Relaxed crystal structures

Sb2O3 (Pnma), relaxed in HSE06:
{"group": "Pnma", "cell": {"a": 15.899, "b": 4.172, "c": 6.016}, "sites": [["Sb", "4c", 0.1115, 0.25, 0.1737], ["Sb", "4c", 0.3358, 0.25, 0.2601], ["O", "4c", 0.1534, 0.25, 0.863], ["O", "4c", 0.2168, 0.25, 0.3377], ["O", "4c", 0.3759, 0.25, 0.5765]]}
